Relaxed point defects in HfMgB2O6 (R-3)

Each is one defect in a periodic cell, named by the atoms that it adds and removes. Nearby atoms may have rearranged, and its site needn't be the most stable one. Unless it was free, the lattice is the bulk crystal's, which may come from another functional.

F in place of one O atom (B16FHf8Mg8O47, charge +1), loosely relaxed in r2SCAN:
80
Lattice="-4.7422 -8.2137 0 -9.4843 0 0 -4.7422 -2.7379 -10.0595" pbc="T T T"
Hf -14.222 -2.744 -10.048
B -16.591 -9.599 -8.777
O -13.234 -9.613 -8.812
B -11.854 -9.59 -8.786
O -8.488 -9.631 -8.762
O -15.922 -8.393 -8.816
O -11.181 -8.384 -8.81
O -13.507 -6.662 -8.817
O -8.754 -6.677 -8.82
B -14.217 -5.478 -8.785
O -10.839 -5.528 -8.847
B -9.461 -5.497 -8.819
O -6.112 -5.501 -8.804
O -13.538 -4.272 -8.789
O -8.807 -4.284 -8.827
O -11.141 -2.574 -8.795
O -6.4 -2.561 -8.791
Mg -14.226 -8.219 -7.57
Mg -9.487 -8.191 -7.568
Mg -11.785 -4.209 -7.649
Mg -7.149 -4.124 -7.575
O -14.979 -9.775 -6.259
O -10.2 -9.754 -6.276
O -7.799 -8.069 -6.27
O -12.547 -8.037 -6.265
O -15.229 -6.854 -6.253
B -7.127 -6.855 -6.307
B -11.865 -6.835 -6.303
O -10.487 -6.818 -6.288
O -7.829 -5.671 -6.296
O -12.571 -5.642 -6.293
O -10.186 -3.95 -6.299
O -5.419 -3.957 -6.287
F -12.908 -2.715 -6.292
B -9.516 -2.745 -6.298
O -8.134 -2.709 -6.268
B -4.885 -2.739 -6.305
Hf -11.9 -9.565 -5.011
Hf -14.225 -5.512 -5.014
Hf -9.487 -5.476 -5.033
Hf -7.02 -9.433 -4.911
O -10.863 -8.238 -3.797
B -9.485 -8.217 -3.779
O -13.511 -6.988 -3.751
O -8.803 -7.017 -3.797
O -11.146 -5.264 -3.793
O -6.401 -5.284 -3.794
B -11.859 -4.085 -3.797
O -8.496 -4.121 -3.794
B -7.116 -4.1 -3.778
O -3.755 -4.101 -3.847
O -11.197 -2.868 -3.823
O -6.445 -2.892 -3.807
O -8.792 -1.172 -3.752
O -4.026 -1.192 -3.811
B -14.181 -8.179 -3.694
O -6.09 -8.17 -3.702
Mg -11.823 -6.829 -2.491
Mg -7.126 -6.809 -2.467
Mg -9.477 -2.756 -2.488
Mg -4.742 -2.74 -2.515
O -10.15 -6.684 -1.256
B -9.482 -5.48 -1.277
O -8.102 -5.461 -1.26
B -4.731 -5.48 -1.263
O -10.183 -4.295 -1.26
O -5.444 -4.298 -1.262
O -3.033 -2.583 -1.255
B -7.108 -1.37 -1.267
B -2.365 -1.376 -1.258
O -5.728 -1.347 -1.257
O -12.56 -8.398 -1.237
O -7.814 -8.402 -1.243
O -5.405 -6.686 -1.23
O -12.836 -5.457 -1.246
O -7.778 -2.577 -1.248
O -10.467 -1.355 -1.236
Hf -9.479 -8.213 -0.009
Hf -11.833 -4.113 -0.007
Hf -7.112 -4.126 -0.019

F in place of one O atom (B16FHf8Mg8O47, charge -1), loosely relaxed in r2SCAN:
80
Lattice="-4.7422 -8.2137 0 -9.4843 0 0 -4.7422 -2.7379 -10.0595" pbc="T T T"
O -11.125 -2.551 -8.986
B -16.582 -9.594 -8.854
O -8.48 -9.587 -8.881
O -10.822 -5.533 -8.867
O -13.224 -9.607 -8.814
B -11.846 -9.588 -8.788
O -15.909 -8.384 -8.811
O -11.173 -8.382 -8.819
O -13.504 -6.674 -8.821
O -8.738 -6.678 -8.811
B -14.202 -5.483 -8.804
B -9.44 -5.493 -8.816
O -6.099 -5.49 -8.797
O -13.522 -4.286 -8.843
O -8.787 -4.282 -8.82
O -6.387 -2.554 -8.806
Mg -11.757 -4.191 -7.686
Mg -14.248 -8.238 -7.51
Mg -9.492 -8.237 -7.54
Mg -7.036 -4.059 -7.487
F -12.283 -2.6 -6.847
O -7.806 -8.054 -6.278
O -12.55 -7.99 -6.289
B -7.119 -6.858 -6.288
O -15.224 -6.81 -6.292
B -11.861 -6.797 -6.318
O -10.482 -6.786 -6.316
O -7.809 -5.657 -6.275
O -12.557 -5.604 -6.304
O -10.114 -3.94 -6.311
B -9.473 -2.707 -6.289
O -8.079 -2.71 -6.279
O -14.888 -9.739 -6.226
O -10.283 -9.682 -6.234
O -5.292 -3.819 -6.141
B -4.739 -2.552 -5.801
Hf -2.613 -1.524 -5.095
Hf -11.929 -9.51 -5.015
Hf -9.491 -5.452 -5.049
Hf -4.75 -5.461 -5.035
O -6.21 -8.262 -3.801
B -14.332 -8.237 -3.784
O -10.898 -8.191 -3.762
O -13.626 -7.032 -3.789
O -8.841 -6.95 -3.785
O -11.15 -5.324 -3.787
O -6.419 -5.249 -3.797
O -8.511 -4.099 -3.794
B -7.13 -4.066 -3.771
O -11.235 -2.937 -3.809
O -6.476 -2.851 -3.766
O -8.835 -1.189 -3.762
B -9.511 -8.159 -3.689
B -11.877 -4.153 -3.738
O -3.764 -4.22 -3.675
O -4.045 -1.086 -3.564
Mg -7.108 -6.873 -2.577
Mg -9.51 -2.73 -2.552
Mg -11.9 -6.858 -2.528
Mg -4.743 -2.722 -2.536
O -12.577 -8.419 -1.275
O -10.145 -6.695 -1.281
O -5.401 -6.682 -1.259
B -9.478 -5.494 -1.302
O -8.095 -5.474 -1.281
B -4.725 -5.479 -1.269
O -10.18 -4.303 -1.269
O -5.435 -4.295 -1.25
O -7.776 -2.593 -1.257
O -10.45 -1.38 -1.252
B -7.112 -1.38 -1.279
B -2.343 -1.376 -1.272
O -7.755 -8.386 -1.23
O -12.829 -5.461 -1.232
O -3.031 -2.573 -1.235
O -5.734 -1.355 -1.25
Hf -11.822 -4.107 0
Hf -7.119 -4.137 -0.037
Hf -9.478 -0.007 -0.009
Hf -4.692 -0.014 -0.039

F in place of one O atom (B16FHf8Mg8O47, atomic moments summing to 0.7 μB), loosely relaxed in r2SCAN:
80
Lattice="-4.7422 -8.2137 0 -9.4843 0 0 -4.7422 -2.7379 -10.0595" pbc="T T T"
O -8.476 -9.583 -8.859
O -10.831 -5.523 -8.857
O -11.134 -2.552 -8.851
B -16.581 -9.577 -8.831
O -13.225 -9.603 -8.809
B -11.845 -9.581 -8.785
O -15.903 -8.375 -8.828
O -11.175 -8.375 -8.819
O -13.506 -6.666 -8.823
O -8.742 -6.666 -8.82
B -14.21 -5.478 -8.806
B -9.45 -5.485 -8.817
O -6.106 -5.488 -8.812
O -13.53 -4.279 -8.839
O -8.796 -4.272 -8.815
O -6.386 -2.548 -8.788
Mg -11.785 -4.187 -7.67
Mg -9.48 -8.204 -7.569
Mg -14.232 -8.227 -7.536
Mg -7.081 -4.081 -7.529
F -12.731 -2.687 -6.677
O -14.977 -9.762 -6.26
O -7.792 -8.054 -6.282
O -12.528 -8.026 -6.281
O -15.219 -6.822 -6.289
B -11.851 -6.823 -6.312
O -10.471 -6.805 -6.304
B -7.114 -6.849 -6.305
O -7.811 -5.655 -6.287
O -12.556 -5.633 -6.298
O -10.169 -3.934 -6.306
B -9.507 -2.716 -6.294
O -8.118 -2.692 -6.274
O -10.147 -9.703 -6.243
O -5.313 -3.896 -6.2
B -4.703 -2.664 -6.032
Hf -11.86 -9.549 -5.025
Hf -14.224 -5.494 -5.023
Hf -9.489 -5.456 -5.047
Hf -2.464 -1.38 -4.992
O -6.161 -8.262 -3.79
B -14.259 -8.235 -3.774
O -10.887 -8.2 -3.767
O -13.591 -7.027 -3.772
O -8.826 -6.961 -3.784
O -11.143 -5.304 -3.79
O -6.407 -5.276 -3.794
O -3.752 -4.162 -3.756
B -11.86 -4.128 -3.762
O -8.496 -4.114 -3.799
B -7.116 -4.09 -3.775
O -11.204 -2.913 -3.813
O -6.451 -2.879 -3.783
O -8.792 -1.193 -3.795
B -9.505 -8.163 -3.705
O -4.041 -1.109 -3.626
Mg -11.875 -6.846 -2.512
Mg -7.109 -6.844 -2.527
Mg -9.48 -2.736 -2.534
Mg -4.742 -2.729 -2.518
O -12.568 -8.404 -1.253
O -10.151 -6.688 -1.261
O -5.404 -6.679 -1.255
B -9.48 -5.485 -1.29
O -8.099 -5.466 -1.27
B -4.731 -5.473 -1.274
O -12.835 -5.45 -1.253
O -10.181 -4.295 -1.271
O -5.442 -4.291 -1.258
O -7.775 -2.581 -1.262
O -10.457 -1.357 -1.259
B -7.109 -1.37 -1.27
B -2.353 -1.367 -1.265
O -7.785 -8.385 -1.219
O -3.031 -2.569 -1.247
O -5.731 -1.344 -1.24
Hf -9.458 -8.213 -0.011
Hf -4.743 -8.209 -0.005
Hf -11.833 -4.102 -0.015
Hf -7.113 -4.126 -0.03
